Relaxed structures from a DFT study of gaseous AsH(NHMe)2; name: bis(methylamino)arsine

They can include metastable forms and fragments. An ion may have rearranged or come apart. Learned potentials proposed many of the starting structures.

The neutral form of AsH(NHMe)2 (1 As, 2 C, 9 H and 2 N atoms, singlet), relaxed in ωB97X-D3(BJ):
14
pbc="F F F"
As -0.7 -0.609 -1.328
H -1.242 -1.893 -0.715
C -1.392 0.293 1.298
N -1.579 0.483 -0.131
H -2.069 0.951 1.866
H -0.359 0.484 1.65
H -1.646 -0.747 1.561
H -1.531 1.454 -0.407
C 1.934 0.209 -0.816
N 0.987 -0.883 -0.635
H 1.913 0.536 -1.868
H 2.96 -0.129 -0.597
H 1.726 1.098 -0.188
H 0.998 -1.247 0.309

The cation of AsH(NHMe)2 (1 As, 2 C, 9 H and 2 N atoms, charge +1, doublet), relaxed in ωB97X-D3(BJ):
14
pbc="F F F"
As -0.757 1.301 0.122
H 0.425 2.244 -0.016
C 0.667 0.092 -2.023
N -0.547 0.127 -1.193
H 0.757 0.967 -2.686
H 0.642 -0.817 -2.641
H 1.552 0.036 -1.374
H -1.405 -0.111 -1.67
C -0.305 -1.024 1.821
N -0.077 0.385 1.572
H 0.561 -1.421 2.375
H -1.204 -1.173 2.445
H -0.42 -1.551 0.866
H 0.11 0.947 2.402

The neutral form of As(NHMe)2 (1 As, 2 C, 8 H and 2 N atoms, doublet), relaxed in ωB97X-D3(BJ):
13
pbc="F F F"
As -0.823 -0.12 -0.434
C -1.023 -1.453 2.051
N -0.167 -0.639 1.2
H -0.431 -1.918 2.856
H -1.857 -0.894 2.517
H -1.459 -2.269 1.454
H 0.291 0.116 1.694
C 0.788 1.418 -2.176
N 0.74 0.724 -0.897
H 0.843 0.745 -3.052
H 1.656 2.096 -2.21
H -0.115 2.039 -2.287
H 1.558 0.156 -0.716

The cation of As(NHMe)2 (1 As, 2 C, 8 H and 2 N atoms, charge +1, singlet), relaxed in ωB97X-D3(BJ):
13
pbc="F F F"
As 0.458 0.753 1.216
C -2.078 -0.19 0.184
N -1.266 0.497 1.193
H -1.754 -1.237 0.073
H -3.127 -0.189 0.504
H -2.012 0.326 -0.787
H -1.767 0.877 1.987
C 2.324 -0.082 -0.72
N 0.925 -0.016 -0.273
H 2.971 0.417 0.015
H 2.436 0.424 -1.69
H 2.641 -1.13 -0.814
H 0.248 -0.45 -0.887

The anion of As(NHMe)2 (1 As, 2 C, 8 H and 2 N atoms, charge -1, singlet), relaxed in ωB97X-D3(BJ):
13
pbc="F F F"
As -0.482 -1.279 -1.343
C -0.493 -1.004 1.524
N 0.244 -1.558 0.407
H -1.523 -1.403 1.502
H -0.038 -1.288 2.496
H -0.582 0.107 1.519
H 1.213 -1.266 0.446
C 0.631 1.37 -1.14
N -0.593 0.633 -1.378
H 1.081 1.213 -0.132
H 1.388 1.048 -1.876
H 0.481 2.464 -1.26
H -1.327 0.962 -0.764
